Relaxed surfaces of CuRhS2O8 (C2/m)

Miller indices refer to the conventional cell with roughly a = 8.2 Å, b = 5.2 Å, c = 7.3 Å, beta = 97.6°. A slab's termination, or an adsorbate's site, needn't be the most stable one. Unless it was free, the lattice is the bulk crystal's, which may come from another functional.

A (10-1) slab (4 Cu, 32 O, 4 Rh and 8 S atoms, net moment 0.8 μB), relaxed in r2SCAN:
48
Lattice="5.2437 0 0 0 10.1141 0 0 0 24.2515" pbc="T T F"
O 0 3.212 6.955
O 1.205 6.183 7.269
O 4.039 6.183 7.269
O 0 8.249 7.456
S 0 6.828 7.843
Rh 2.622 4.948 8.108
Cu 0 9.963 8.277
S 0 3.04 8.371
O 0 1.645 8.863
O 1.227 3.691 9.024
O 4.016 3.691 9.024
O 0 6.631 9.328
O 2.622 6.423 9.827
O 1.404 9.158 9.891
O 3.84 9.158 9.891
O 2.622 1.113 9.956
S 2.622 9.858 10.44
Cu 2.622 2.987 10.661
Rh 0 7.949 10.858
S 2.622 6.148 11.241
O 2.622 4.735 11.611
O 1.393 6.794 11.884
O 3.851 6.794 11.884
O 2.622 9.712 11.905
O 0 9.336 12.347
O 1.229 2.14 12.367
O 4.015 2.14 12.367
O 0 4.199 12.64
S 0 2.787 13.011
Rh 2.622 0.986 13.394
Cu 0 5.947 13.591
S 0 9.191 13.811
O 0 7.821 14.295
O 0 2.511 14.425
O 1.218 9.891 14.361
O 4.025 9.891 14.361
O 2.622 2.303 14.923
O 1.394 5.243 15.227
O 3.849 5.243 15.227
O 2.622 7.289 15.389
S 2.622 5.894 15.881
Cu 2.622 9.085 15.975
Rh 0 3.986 16.143
S 2.622 2.107 16.408
O 2.622 0.685 16.795
O 1.417 2.751 16.983
O 3.827 2.751 16.983
O 2.622 5.722 17.296

A (001) slab (4 Cu, 32 O, 4 Rh and 8 S atoms), relaxed in r2SCAN:
48
Lattice="4.748 0 0 1.0432 8.7435 0 0 0 27.6661" pbc="T T F"
Cu 0.995 0.359 7.626
O 2.887 7.449 7.564
O 4.683 3.575 7.747
O 0.252 1.488 8.884
S 3.422 7.175 8.917
S 0.447 3.033 8.954
O 4.805 7.753 8.969
O 1.91 3.256 9.147
O 3.489 5.705 9.05
O 2.653 7.745 10.049
O 4.532 3.397 10.237
Rh 4.677 0.109 10.445
Rh 2.853 4.449 10.515
O 3 1.187 10.802
O 1.186 5.584 10.794
O 0.893 1.175 11.967
S 2.32 1.647 12.026
O 2.311 3.16 12.044
O 3.816 5.566 11.973
S 5.245 6.037 12.012
O 5.232 7.549 12.006
O 2.911 1.191 13.273
O 1.093 5.596 13.262
Cu 4.499 0.177 13.82
Cu 2.631 4.535 13.846
O 4.22 3.52 14.393
O 2.333 7.859 14.404
O 4.82 1.552 15.622
S 4.811 3.064 15.64
O 1.49 3.536 15.7
O 2.942 5.906 15.66
S 2.928 7.418 15.654
O 4.358 7.889 15.693
O 4.131 3.524 16.864
O 2.24 7.871 16.872
Rh 4.277 0.263 17.151
Rh 2.453 4.602 17.221
O 2.599 1.314 17.429
O 0.773 5.71 17.617
O 0.472 1.456 18.519
O 4.685 7.75 18.616
S 1.936 1.679 18.712
O 3.369 5.703 18.697
S 4.752 6.28 18.749
O 2.13 3.224 18.782
O 2.447 1.137 19.919
Cu 1.388 4.353 20.04
O 5.287 6.007 20.102
